Relaxed point defects in MoSc3N4 (I-43m)

Each is one defect in a periodic cell, named by the atoms that it adds and removes. Nearby atoms may have rearranged, and its site needn't be the most stable one. Unless it was free, the lattice is the bulk crystal's, which may come from another functional.

Mo in place of one Sc atom (Mo17N64Sc47, charge +1, atomic moments summing to 1.8 μB), loosely relaxed in r2SCAN:
128
Lattice="-8.8646 -8.8646 0 -8.8646 0 -8.8646 0 -8.8646 -8.8646" pbc="T T T"
Mo -16.708 -16.707 -16.757
Mo -9.875 -9.875 -16.76
Mo -14.449 -14.446 -16.691
Sc -12.194 -12.194 -16.624
N -14.425 -14.425 -14.477
Sc -14.413 -16.61 -14.412
Sc -16.61 -14.412 -14.411
N -12.16 -12.16 -14.435
Sc -9.971 -12.18 -14.412
Sc -12.181 -9.969 -14.412
N -9.962 -9.961 -14.441
Sc -7.749 -9.979 -14.397
N -7.761 -7.761 -14.448
Sc -9.979 -7.75 -14.397
Mo -12.329 -14.276 -14.248
Mo -14.277 -12.326 -14.248
Mo -14.283 -14.285 -12.297
Mo -12.314 -12.314 -12.308
Sc -12.177 -16.628 -12.175
Sc -9.963 -14.42 -12.175
Sc -16.627 -12.177 -12.173
N -10.017 -12.211 -12.205
Sc -7.761 -12.177 -12.183
Sc -14.42 -9.967 -12.173
N -12.212 -10.018 -12.204
Sc -9.988 -9.986 -12.193
Sc -5.556 -9.97 -12.18
Sc -12.178 -7.762 -12.183
Sc -7.743 -7.742 -12.194
N -5.521 -7.71 -12.206
Sc -9.969 -5.555 -12.181
N -7.708 -5.521 -12.204
N -12.145 -14.442 -12.142
N -14.442 -12.148 -12.141
N -7.779 -9.953 -12.147
N -9.954 -7.777 -12.147
N -9.952 -14.456 -9.952
Sc -12.176 -14.418 -9.967
Sc -7.746 -14.394 -10
Sc -14.42 -12.175 -9.97
N -12.208 -12.206 -10.009
Sc -9.988 -12.197 -9.987
N -7.772 -12.154 -9.953
Sc -5.558 -12.187 -9.98
Sc -12.199 -9.986 -9.987
N -10.015 -10.013 -10.011
N -5.588 -9.967 -9.951
Sc -3.34 -9.992 -9.991
N -12.156 -7.77 -9.954
N -3.279 -7.781 -9.952
Sc -14.396 -7.746 -9.997
N -7.722 -7.721 -10.01
Sc -5.537 -7.749 -9.988
Sc -12.188 -5.557 -9.978
N -9.967 -5.587 -9.953
Sc -7.75 -5.535 -9.988
N -5.527 -5.525 -10.016
Sc -9.993 -3.339 -9.992
N -7.782 -3.277 -9.95
N -14.457 -9.951 -9.949
Mo -9.84 -16.764 -9.839
Mo -16.766 -9.838 -9.837
Mo -7.894 -9.843 -9.841
Mo -9.845 -7.891 -9.842
Mo -9.854 -9.853 -7.885
Mo -7.886 -7.884 -7.886
N -7.744 -14.439 -7.781
Sc -12.176 -12.176 -7.761
N -9.954 -12.154 -7.776
N -12.157 -9.955 -7.775
N -3.28 -9.972 -7.775
N -5.583 -7.785 -7.778
N -14.442 -7.745 -7.781
N -7.785 -5.581 -7.778
Sc -5.552 -5.552 -7.767
N -9.971 -3.277 -7.776
Sc -9.978 -14.409 -7.746
N -5.533 -12.28 -7.706
Sc -7.752 -12.189 -7.743
Sc -14.409 -9.979 -7.743
N -7.722 -10.012 -7.719
Sc -5.542 -9.984 -7.746
Sc -12.194 -7.75 -7.743
Sc -3.332 -7.75 -7.744
N -10.015 -7.721 -7.719
N -1.129 -7.748 -7.721
N -12.277 -5.533 -7.709
Sc -9.985 -5.541 -7.749
N -3.339 -5.531 -7.712
Sc -7.749 -3.331 -7.742
N -5.53 -3.339 -7.713
N -7.749 -1.128 -7.72
Sc -9.966 -12.182 -5.552
Sc -12.183 -9.965 -5.552
N -9.962 -9.96 -5.583
N -7.776 -7.774 -5.585
Sc -5.555 -7.768 -5.557
Sc -7.767 -5.554 -5.558
N -5.581 -5.581 -5.586
N -3.288 -3.288 -5.582
N -7.712 -12.21 -5.523
Sc -7.749 -9.986 -5.534
N -5.529 -10.024 -5.526
N -12.211 -7.711 -5.523
Sc -9.988 -7.749 -5.534
N -3.339 -7.719 -5.528
N -10.024 -5.528 -5.529
N -1.144 -5.531 -5.53
N -7.72 -3.338 -5.526
N -5.531 -1.145 -5.527
Mo -3.455 -5.411 -5.412
Mo -5.412 -3.456 -5.417
Mo -5.419 -5.422 -3.477
Mo -3.451 -3.451 -3.46
N -5.523 -7.714 -3.351
N -7.714 -5.522 -3.352
Sc -9.99 -9.989 -3.335
N -7.781 -9.956 -3.28
N -9.955 -7.781 -3.279
Sc -7.747 -7.746 -3.337
N -3.286 -5.578 -3.294
N -5.578 -3.288 -3.295
N -1.156 -3.348 -3.345
N -3.349 -1.155 -3.344
N -7.719 -7.719 -1.161
N -5.531 -5.53 -1.162
N -1.153 -1.152 -1.157
N -3.351 -3.35 -1.14

Mo in place of one Sc atom (Mo17N64Sc47, charge +3), loosely relaxed in r2SCAN:
128
Lattice="-8.8646 -8.8646 0 -8.8646 0 -8.8646 0 -8.8646 -8.8646" pbc="T T T"
Mo -9.867 -9.867 -16.761
Mo -16.711 -16.708 -16.746
Sc -12.141 -12.141 -16.651
Mo -14.378 -14.375 -16.439
N -12.154 -12.154 -14.469
Sc -14.426 -16.676 -14.4
N -14.466 -14.466 -14.376
Sc -16.676 -14.426 -14.399
Sc -9.96 -12.174 -14.418
Sc -12.175 -9.959 -14.418
N -9.963 -9.96 -14.445
Sc -7.759 -9.989 -14.397
Sc -9.988 -7.758 -14.398
N -7.768 -7.768 -14.441
Mo -12.307 -14.278 -14.334
Mo -14.279 -12.307 -14.333
Mo -12.335 -12.335 -12.351
Mo -14.325 -14.326 -12.299
Sc -12.175 -16.632 -12.185
N -12.173 -14.443 -12.184
Sc -9.956 -14.426 -12.175
Sc -16.632 -12.174 -12.184
N -14.444 -12.172 -12.184
N -10.035 -12.221 -12.217
Sc -7.764 -12.181 -12.179
Sc -14.426 -9.955 -12.174
N -12.22 -10.034 -12.216
Sc -9.994 -9.994 -12.194
Sc -5.558 -9.983 -12.174
Sc -12.181 -7.764 -12.179
Sc -7.761 -7.761 -12.183
N -5.528 -7.71 -12.2
Sc -9.983 -5.557 -12.174
N -7.71 -5.528 -12.198
N -7.784 -9.962 -12.146
N -9.962 -7.784 -12.146
N -5.522 -5.521 -10.103
N -9.945 -14.456 -9.956
Sc -12.163 -14.422 -9.965
Sc -7.715 -14.39 -9.967
Sc -14.423 -12.162 -9.967
N -12.215 -12.215 -10.034
Sc -9.989 -12.2 -9.996
N -7.768 -12.155 -9.95
Sc -5.554 -12.19 -9.979
Sc -12.2 -9.989 -9.996
N -10.018 -10.018 -10.013
N -5.589 -9.971 -9.956
Sc -3.334 -9.986 -10.002
N -14.456 -9.944 -9.954
N -12.157 -7.767 -9.951
Sc -5.538 -7.762 -9.986
N -3.281 -7.777 -9.962
Sc -14.394 -7.715 -9.966
N -7.723 -7.723 -10.007
Sc -12.19 -5.555 -9.975
N -9.971 -5.588 -9.957
Sc -7.764 -5.536 -9.986
Sc -9.986 -3.334 -10.002
N -7.778 -3.278 -9.96
Mo -9.836 -16.757 -9.845
Mo -16.758 -9.833 -9.842
Mo -7.896 -9.848 -9.848
Mo -9.85 -7.895 -9.85
Mo -9.858 -9.857 -7.89
Mo -7.878 -7.877 -7.887
Sc -9.982 -14.411 -7.753
Sc -12.174 -12.174 -7.773
N -9.954 -12.157 -7.783
Sc -14.412 -9.981 -7.75
N -12.159 -9.955 -7.783
Sc -5.545 -9.976 -7.756
N -3.283 -9.957 -7.783
N -5.583 -7.779 -7.779
Sc -3.323 -7.746 -7.752
N -7.778 -5.581 -7.778
Sc -9.975 -5.543 -7.757
N -9.958 -3.281 -7.784
Sc -7.747 -3.321 -7.75
N -7.692 -14.432 -7.746
N -5.515 -12.275 -7.69
Sc -7.769 -12.179 -7.746
N -7.724 -10.007 -7.727
Sc -12.182 -7.77 -7.746
N -14.435 -7.691 -7.747
N -10.008 -7.723 -7.728
N -1.123 -7.743 -7.725
Sc -5.556 -5.555 -7.744
N -12.273 -5.516 -7.692
N -3.338 -5.527 -7.725
N -5.527 -3.337 -7.725
N -7.743 -1.121 -7.724
Sc -9.976 -12.174 -5.556
Sc -12.176 -9.975 -5.556
N -9.962 -9.96 -5.588
N -7.773 -7.773 -5.586
Sc -5.555 -7.768 -5.554
Sc -7.769 -5.555 -5.554
N -5.58 -5.579 -5.576
N -3.292 -3.292 -5.587
N -7.709 -12.212 -5.538
Sc -7.758 -9.983 -5.539
N -5.524 -10.048 -5.532
Sc -9.983 -7.756 -5.539
N -12.212 -7.708 -5.539
N -3.341 -7.717 -5.529
N -10.046 -5.522 -5.533
N -1.149 -5.531 -5.529
N -7.718 -3.341 -5.527
N -5.533 -1.149 -5.527
Mo -3.453 -5.414 -5.415
Mo -5.414 -3.452 -5.417
Mo -5.423 -5.425 -3.476
Mo -3.451 -3.451 -3.459
Sc -9.988 -9.987 -3.334
N -7.776 -9.955 -3.285
N -9.956 -7.776 -3.285
Sc -7.744 -7.743 -3.324
N -5.523 -7.703 -3.34
N -3.299 -5.581 -3.289
N -7.706 -5.523 -3.339
N -5.581 -3.3 -3.29
N -1.158 -3.349 -3.35
N -3.349 -1.157 -3.349
N -1.147 -1.146 -1.155
N -7.711 -7.71 -1.143
N -3.347 -3.346 -1.142
N -5.521 -5.52 -1.007

Mo in place of one Sc atom (Mo17N64Sc47, charge -1, atomic moments summing to 1.8 μB), loosely relaxed in r2SCAN:
128
Lattice="-8.8646 -8.8646 0 -8.8646 0 -8.8646 0 -8.8646 -8.8646" pbc="T T T"
Mo -16.767 -16.763 -16.758
Mo -9.853 -9.855 -16.755
Mo -14.402 -14.378 -16.741
Sc -12.203 -12.205 -16.625
N -14.425 -14.429 -14.459
N -7.774 -7.775 -14.452
Sc -14.42 -16.594 -14.434
Sc -16.599 -14.422 -14.445
N -12.15 -12.154 -14.431
Sc -9.969 -12.184 -14.42
Sc -12.181 -9.97 -14.419
N -9.959 -9.959 -14.445
Sc -7.744 -9.988 -14.399
Sc -9.987 -7.742 -14.4
Mo -12.33 -14.277 -14.254
Mo -14.277 -12.326 -14.257
Mo -14.278 -14.28 -12.278
Mo -12.316 -12.321 -12.307
Sc -12.182 -16.625 -12.175
Sc -9.953 -14.42 -12.163
Sc -16.627 -12.188 -12.177
N -10.014 -12.21 -12.207
Sc -7.755 -12.188 -12.175
Sc -14.419 -9.963 -12.173
N -12.21 -10.012 -12.206
Sc -9.988 -9.988 -12.195
Sc -5.555 -9.971 -12.181
Sc -12.184 -7.747 -12.177
Sc -7.745 -7.74 -12.199
N -5.524 -7.713 -12.207
Sc -9.977 -5.554 -12.178
N -7.715 -5.526 -12.209
N -12.136 -14.444 -12.149
N -14.445 -12.144 -12.145
N -7.777 -9.956 -12.149
N -9.957 -7.778 -12.148
N -9.96 -14.453 -9.957
Sc -12.176 -14.417 -9.97
Sc -14.417 -12.179 -9.97
N -12.206 -12.204 -10.01
Sc -9.98 -12.206 -9.984
N -7.773 -12.151 -9.955
Sc -5.551 -12.2 -9.961
N -14.451 -9.958 -9.953
Sc -12.201 -9.979 -9.985
N -10.017 -10.015 -10.014
N -5.588 -9.963 -9.955
Sc -3.339 -9.993 -9.984
Sc -5.538 -7.75 -9.986
N -3.29 -7.777 -9.956
Sc -14.406 -7.738 -9.977
N -7.722 -7.722 -10.016
N -9.962 -5.59 -9.957
Sc -7.752 -5.536 -9.986
N -5.532 -5.528 -10.012
Sc -9.997 -3.345 -9.981
N -7.777 -3.288 -9.956
Sc -7.721 -14.399 -9.95
N -12.157 -7.767 -9.95
Sc -12.219 -5.542 -9.941
Mo -9.849 -16.759 -9.842
Mo -16.759 -9.851 -9.842
Mo -7.895 -9.844 -9.84
Mo -9.845 -7.889 -9.841
Mo -9.85 -9.85 -7.89
Mo -7.888 -7.886 -7.89
N -7.777 -14.473 -7.771
Sc -12.175 -12.176 -7.761
N -9.957 -12.151 -7.775
Sc -7.729 -12.215 -7.75
N -12.156 -9.953 -7.775
N -3.287 -9.962 -7.775
N -5.586 -7.782 -7.777
N -14.474 -7.749 -7.786
N -7.782 -5.587 -7.776
Sc -9.995 -5.544 -7.751
Sc -5.544 -5.549 -7.761
N -9.959 -3.283 -7.773
Sc -9.979 -14.4 -7.748
N -5.53 -12.212 -7.699
Sc -14.402 -9.981 -7.747
N -7.727 -10.016 -7.719
Sc -5.546 -9.989 -7.746
Sc -3.331 -7.751 -7.747
Sc -12.211 -7.727 -7.742
N -10.016 -7.726 -7.719
N -1.155 -7.725 -7.718
N -12.203 -5.531 -7.691
N -3.343 -5.524 -7.72
Sc -7.752 -3.335 -7.745
N -5.525 -3.341 -7.712
N -7.723 -1.153 -7.718
Sc -9.96 -12.187 -5.557
Sc -12.184 -9.962 -5.555
N -9.961 -9.96 -5.582
N -7.778 -7.778 -5.582
Sc -5.557 -7.763 -5.557
Sc -7.769 -5.556 -5.558
N -5.594 -5.586 -5.58
N -3.282 -3.283 -5.583
N -7.711 -12.214 -5.523
Sc -7.749 -9.989 -5.535
N -5.531 -10.014 -5.523
N -12.214 -7.71 -5.522
Sc -9.988 -7.746 -5.535
N -3.343 -7.717 -5.528
N -10.014 -5.532 -5.519
N -1.144 -5.528 -5.522
N -7.717 -3.342 -5.526
N -5.527 -1.143 -5.528
Mo -3.454 -5.407 -5.434
Mo -5.408 -3.461 -5.419
Mo -5.418 -5.42 -3.459
Mo -3.452 -3.454 -3.461
N -7.722 -5.525 -3.351
Sc -9.989 -9.991 -3.33
N -7.781 -9.957 -3.286
N -9.955 -7.783 -3.284
Sc -7.746 -7.743 -3.326
N -5.526 -7.719 -3.348
N -3.283 -5.573 -3.296
N -5.577 -3.286 -3.296
N -1.152 -3.347 -3.345
N -3.346 -1.151 -3.343
N -5.53 -5.532 -1.222
N -7.725 -7.724 -1.142
N -3.344 -3.341 -1.147
N -1.154 -1.156 -1.147

Mo in place of one Sc atom (Mo17N64Sc47, charge -3), loosely relaxed in r2SCAN:
128
Lattice="-8.8646 -8.8646 0 -8.8646 0 -8.8646 0 -8.8646 -8.8646" pbc="T T T"
Mo -16.769 -16.769 -16.761
Mo -14.339 -14.335 -16.755
Mo -9.845 -9.844 -16.76
Sc -12.231 -12.232 -16.629
Sc -14.42 -16.587 -14.447
Sc -16.586 -14.421 -14.448
N -14.434 -14.436 -14.423
Sc -9.969 -12.179 -14.428
N -12.145 -12.146 -14.427
Sc -12.18 -9.969 -14.429
N -9.954 -9.953 -14.444
Sc -7.736 -9.986 -14.403
N -7.775 -7.776 -14.449
Sc -9.984 -7.736 -14.403
Mo -12.334 -14.274 -14.28
Mo -14.275 -12.331 -14.287
Mo -12.322 -12.322 -12.307
Sc -12.187 -16.622 -12.175
N -12.13 -14.445 -12.165
Sc -9.951 -14.414 -12.163
Mo -14.277 -14.275 -12.215
Sc -16.621 -12.186 -12.177
N -10.008 -12.206 -12.208
Sc -7.739 -12.187 -12.174
N -14.446 -12.131 -12.167
Sc -14.415 -9.953 -12.165
N -12.207 -10.007 -12.208
Sc -9.988 -9.987 -12.195
N -7.775 -9.956 -12.152
Sc -5.55 -9.973 -12.173
N -9.956 -7.774 -12.151
Sc -12.188 -7.74 -12.173
Sc -7.739 -7.737 -12.195
N -5.525 -7.72 -12.203
Sc -9.973 -5.549 -12.173
N -7.719 -5.523 -12.203
Sc -12.18 -14.411 -9.978
N -9.955 -14.447 -9.956
Sc -14.412 -12.182 -9.982
N -12.202 -12.2 -10.016
Sc -9.97 -12.201 -9.981
N -7.778 -12.144 -9.955
N -14.449 -9.955 -9.956
Sc -12.203 -9.969 -9.981
N -10.015 -10.012 -10.015
N -5.587 -9.953 -9.956
Sc -3.348 -10 -9.975
N -12.148 -7.775 -9.953
N -3.289 -7.771 -9.959
N -7.72 -7.717 -10.016
Sc -5.535 -7.749 -9.983
N -9.954 -5.586 -9.955
Sc -7.75 -5.532 -9.981
N -5.532 -5.53 -9.987
Sc -10.002 -3.346 -9.974
N -7.773 -3.285 -9.96
Sc -7.706 -14.389 -9.94
Sc -5.543 -12.229 -9.918
Sc -14.393 -7.706 -9.942
Sc -12.231 -5.54 -9.92
Mo -9.847 -16.756 -9.843
Mo -16.759 -9.845 -9.842
Mo -7.886 -9.844 -9.837
Mo -9.848 -7.882 -9.837
Mo -9.848 -9.846 -7.892
Mo -7.888 -7.884 -7.892
N -7.765 -14.489 -7.773
Sc -12.171 -12.171 -7.762
N -9.956 -12.152 -7.777
Sc -7.69 -12.239 -7.751
N -12.156 -9.956 -7.776
N -3.269 -9.947 -7.776
N -14.491 -7.767 -7.773
N -5.581 -7.774 -7.774
N -7.774 -5.579 -7.772
Sc -10.005 -5.54 -7.751
Sc -5.537 -5.537 -7.762
N -9.946 -3.266 -7.777
Sc -9.971 -14.391 -7.749
N -5.523 -12.15 -7.688
Sc -14.394 -9.972 -7.75
N -7.732 -10.014 -7.719
Sc -5.542 -10.005 -7.75
Sc -12.242 -7.69 -7.749
N -10.017 -7.73 -7.719
Sc -3.335 -7.749 -7.749
N -1.157 -7.714 -7.718
N -12.153 -5.523 -7.687
N -3.333 -5.519 -7.722
Sc -7.748 -3.335 -7.749
N -5.518 -3.333 -7.719
N -7.716 -1.156 -7.719
Sc -9.957 -12.183 -5.563
Sc -12.185 -9.957 -5.563
N -9.957 -9.954 -5.583
N -7.777 -7.777 -5.582
Sc -5.553 -7.762 -5.562
Sc -7.763 -5.554 -5.561
N -5.591 -5.592 -5.565
N -3.277 -3.277 -5.582
N -7.712 -12.213 -5.525
Sc -7.743 -9.986 -5.54
N -5.529 -10.004 -5.518
N -12.213 -7.711 -5.523
Sc -9.987 -7.741 -5.54
N -3.339 -7.716 -5.527
N -10.004 -5.528 -5.516
N -1.135 -5.523 -5.521
N -7.714 -3.341 -5.528
N -5.525 -1.137 -5.523
Mo -3.455 -5.405 -5.444
Mo -5.404 -3.46 -5.442
Mo -3.453 -3.453 -3.457
Mo -5.412 -5.413 -3.437
Sc -9.989 -9.988 -3.328
N -7.78 -9.952 -3.288
N -9.953 -7.779 -3.287
Sc -7.74 -7.739 -3.321
N -5.524 -7.719 -3.348
N -3.279 -5.57 -3.298
N -7.72 -5.524 -3.348
N -5.571 -3.28 -3.299
N -1.145 -3.342 -3.346
N -3.342 -1.145 -3.346
N -5.533 -5.533 -1.242
N -3.335 -3.333 -1.16
N -7.719 -7.718 -1.136
N -1.156 -1.154 -1.144

Mo in place of one Sc atom (Mo17N64Sc47, charge +2, atomic moments summing to 0.9 μB), loosely relaxed in r2SCAN:
128
Lattice="-8.8646 -8.8646 0 -8.8646 0 -8.8646 0 -8.8646 -8.8646" pbc="T T T"
Mo -9.848 -9.849 -16.76
Mo -16.752 -16.753 -16.748
Sc -12.149 -12.149 -16.643
Mo -14.367 -14.365 -16.459
N -12.141 -12.14 -14.467
Sc -14.43 -16.67 -14.413
N -14.462 -14.461 -14.401
Sc -16.671 -14.429 -14.413
Sc -9.958 -12.174 -14.425
Sc -12.174 -9.956 -14.424
N -9.958 -9.958 -14.45
Sc -7.756 -9.993 -14.4
Sc -9.995 -7.757 -14.401
N -7.777 -7.775 -14.445
Mo -12.304 -14.262 -14.331
Mo -14.263 -12.302 -14.332
Mo -14.324 -14.324 -12.315
Mo -12.333 -12.332 -12.347
Sc -12.182 -16.63 -12.183
N -12.173 -14.442 -12.184
Sc -9.959 -14.423 -12.171
Sc -16.631 -12.181 -12.184
N -14.444 -12.173 -12.185
N -10.033 -12.217 -12.217
Sc -7.764 -12.185 -12.174
Sc -14.424 -9.957 -12.171
N -12.217 -10.031 -12.215
Sc -9.992 -9.991 -12.196
Sc -5.556 -9.982 -12.173
Sc -12.186 -7.764 -12.172
Sc -7.764 -7.764 -12.188
N -5.534 -7.713 -12.205
Sc -9.983 -5.555 -12.171
N -7.714 -5.534 -12.204
N -7.782 -9.966 -12.147
N -9.967 -7.782 -12.146
N -5.526 -5.525 -10.1
Sc -12.172 -14.421 -9.969
N -9.957 -14.45 -9.954
Sc -7.726 -14.397 -9.959
Sc -14.422 -12.171 -9.97
N -12.213 -12.212 -10.03
Sc -9.986 -12.199 -9.993
Sc -5.551 -12.187 -9.97
N -14.45 -9.956 -9.954
Sc -12.2 -9.985 -9.993
N -10.016 -10.015 -10.015
N -5.587 -9.966 -9.956
Sc -3.329 -9.983 -9.997
Sc -5.537 -7.761 -9.987
N -3.287 -7.771 -9.963
Sc -14.398 -7.726 -9.958
N -7.723 -7.723 -10.012
Sc -12.186 -5.551 -9.967
N -9.966 -5.587 -9.955
Sc -7.762 -5.536 -9.987
Sc -9.983 -3.329 -9.996
N -7.772 -3.286 -9.963
N -7.768 -12.157 -9.947
N -12.157 -7.767 -9.947
Mo -9.843 -16.751 -9.847
Mo -16.753 -9.842 -9.845
Mo -7.893 -9.846 -9.844
Mo -9.846 -7.891 -9.846
Mo -9.854 -9.855 -7.891
Mo -7.881 -7.882 -7.89
N -7.709 -14.464 -7.752
Sc -9.99 -14.405 -7.75
Sc -12.175 -12.174 -7.77
N -9.955 -12.157 -7.782
N -12.158 -9.955 -7.781
Sc -5.545 -9.976 -7.753
N -3.284 -9.951 -7.785
N -5.586 -7.774 -7.778
N -14.464 -7.709 -7.753
Sc -3.326 -7.748 -7.75
N -7.773 -5.586 -7.778
Sc -5.556 -5.554 -7.75
Sc -9.975 -5.545 -7.753
N -9.951 -3.282 -7.786
Sc -7.748 -3.327 -7.751
Sc -7.752 -12.194 -7.744
N -5.511 -12.225 -7.705
Sc -14.404 -9.99 -7.75
N -7.725 -10.01 -7.721
Sc -12.193 -7.752 -7.743
N -10.01 -7.726 -7.721
N -1.145 -7.723 -7.722
N -12.224 -5.511 -7.706
N -3.342 -5.523 -7.727
N -5.523 -3.342 -7.725
N -7.722 -1.145 -7.721
Sc -9.972 -12.174 -5.558
Sc -12.174 -9.97 -5.558
N -9.961 -9.96 -5.587
N -7.776 -7.774 -5.582
Sc -5.558 -7.768 -5.552
Sc -7.769 -5.556 -5.553
N -5.58 -5.578 -5.579
N -3.289 -3.288 -5.586
N -7.707 -12.214 -5.536
Sc -7.755 -9.984 -5.538
N -5.523 -10.038 -5.526
Sc -9.985 -7.755 -5.539
N -12.216 -7.706 -5.536
N -3.347 -7.713 -5.523
N -10.037 -5.523 -5.525
N -1.15 -5.528 -5.526
N -7.715 -3.345 -5.524
N -5.529 -1.149 -5.526
Mo -3.453 -5.41 -5.413
Mo -5.411 -3.452 -5.414
Mo -5.424 -5.425 -3.477
Mo -3.453 -3.452 -3.46
N -1.157 -3.348 -3.35
Sc -9.988 -9.987 -3.332
N -7.777 -9.958 -3.287
N -9.959 -7.776 -3.287
Sc -7.749 -7.748 -3.32
N -5.528 -7.706 -3.336
N -3.3 -5.58 -3.286
N -7.709 -5.528 -3.335
N -5.581 -3.3 -3.287
N -3.348 -1.156 -3.349
N -1.146 -1.145 -1.151
N -7.715 -7.715 -1.136
N -3.345 -3.344 -1.145
N -5.523 -5.522 -1.013

Mo in place of one Sc atom (Mo17N64Sc47, charge -2, atomic moments summing to 0.9 μB), loosely relaxed in r2SCAN:
128
Lattice="-8.8646 -8.8646 0 -8.8646 0 -8.8646 0 -8.8646 -8.8646" pbc="T T T"
Mo -16.766 -16.766 -16.758
Mo -14.375 -14.372 -16.775
Mo -9.852 -9.854 -16.756
Sc -12.212 -12.211 -16.63
N -7.777 -7.776 -14.45
Sc -14.422 -16.586 -14.443
Sc -16.589 -14.421 -14.444
N -14.428 -14.427 -14.441
N -12.151 -12.151 -14.427
Sc -9.971 -12.184 -14.42
Sc -12.184 -9.97 -14.42
N -9.959 -9.959 -14.444
Sc -7.74 -9.988 -14.399
Sc -9.988 -7.741 -14.4
Mo -12.333 -14.276 -14.259
Mo -14.278 -12.33 -14.262
Mo -14.277 -14.275 -12.253
Mo -12.321 -12.319 -12.303
Sc -12.188 -16.625 -12.176
N -12.136 -14.445 -12.15
Sc -9.954 -14.419 -12.164
Sc -16.625 -12.187 -12.176
N -10.011 -12.21 -12.206
Sc -7.743 -12.189 -12.175
N -14.447 -12.135 -12.151
Sc -14.419 -9.954 -12.165
N -12.21 -10.01 -12.205
Sc -9.989 -9.988 -12.195
Sc -5.555 -9.979 -12.177
Sc -12.19 -7.743 -12.175
Sc -7.74 -7.739 -12.198
N -5.526 -7.716 -12.205
Sc -9.981 -5.554 -12.177
N -7.717 -5.525 -12.205
N -7.778 -9.957 -12.15
N -9.957 -7.778 -12.15
N -9.959 -14.452 -9.957
Sc -12.179 -14.416 -9.97
Sc -7.715 -14.395 -9.951
Sc -14.416 -12.18 -9.973
N -12.205 -12.204 -10.011
Sc -9.978 -12.205 -9.983
N -7.775 -12.149 -9.953
N -14.452 -9.958 -9.956
Sc -12.205 -9.977 -9.983
N -10.017 -10.016 -10.015
N -5.591 -9.962 -9.957
Sc -3.348 -9.999 -9.982
N -12.15 -7.773 -9.952
Sc -5.537 -7.751 -9.983
N -3.29 -7.778 -9.957
Sc -14.396 -7.714 -9.952
N -7.721 -7.721 -10.017
N -9.963 -5.591 -9.956
Sc -7.752 -5.536 -9.983
N -5.532 -5.531 -10.003
Sc -10 -3.348 -9.981
N -7.779 -3.289 -9.957
Sc -5.545 -12.234 -9.928
Sc -12.235 -5.544 -9.929
Mo -9.849 -16.759 -9.844
Mo -16.761 -9.849 -9.842
Mo -7.892 -9.844 -9.84
Mo -9.845 -7.89 -9.841
Mo -9.849 -9.85 -7.89
Mo -7.888 -7.887 -7.89
N -7.766 -14.477 -7.773
Sc -12.176 -12.174 -7.76
N -9.955 -12.153 -7.775
N -12.155 -9.954 -7.774
N -3.283 -9.96 -7.773
N -14.477 -7.767 -7.773
N -5.585 -7.784 -7.777
N -7.784 -5.586 -7.775
Sc -9.999 -5.542 -7.751
Sc -5.542 -5.543 -7.759
N -9.96 -3.282 -7.774
Sc -9.974 -14.4 -7.749
Sc -7.721 -12.223 -7.747
N -5.528 -12.198 -7.681
Sc -14.401 -9.974 -7.75
N -7.727 -10.017 -7.719
Sc -5.543 -9.998 -7.75
Sc -3.334 -7.752 -7.748
Sc -12.223 -7.72 -7.747
N -10.019 -7.727 -7.72
N -1.155 -7.723 -7.718
N -12.201 -5.527 -7.681
N -3.339 -5.525 -7.722
Sc -7.752 -3.336 -7.747
N -5.524 -3.339 -7.719
N -7.723 -1.155 -7.718
Sc -9.962 -12.188 -5.556
Sc -12.19 -9.96 -5.556
N -9.962 -9.96 -5.582
N -7.781 -7.78 -5.582
Sc -5.557 -7.766 -5.56
Sc -7.768 -5.558 -5.56
N -5.596 -5.596 -5.576
N -3.282 -3.281 -5.584
N -7.713 -12.215 -5.522
Sc -7.747 -9.99 -5.535
N -5.533 -10.012 -5.52
N -12.216 -7.711 -5.521
Sc -9.991 -7.747 -5.536
N -3.342 -7.718 -5.53
N -10.013 -5.532 -5.52
N -1.139 -5.528 -5.524
N -7.718 -3.343 -5.53
N -5.529 -1.139 -5.525
Mo -3.457 -5.408 -5.443
Mo -5.407 -3.462 -5.44
Mo -5.417 -5.417 -3.454
Mo -3.455 -3.455 -3.46
N -5.526 -7.724 -3.354
N -7.726 -5.525 -3.355
Sc -9.992 -9.991 -3.329
N -7.783 -9.955 -3.286
N -9.956 -7.783 -3.285
Sc -7.742 -7.742 -3.322
N -3.285 -5.573 -3.301
N -5.574 -3.284 -3.301
N -1.15 -3.347 -3.344
N -3.347 -1.149 -3.344
N -5.537 -5.536 -1.275
N -3.341 -3.34 -1.154
N -7.723 -7.723 -1.14
N -1.157 -1.156 -1.147
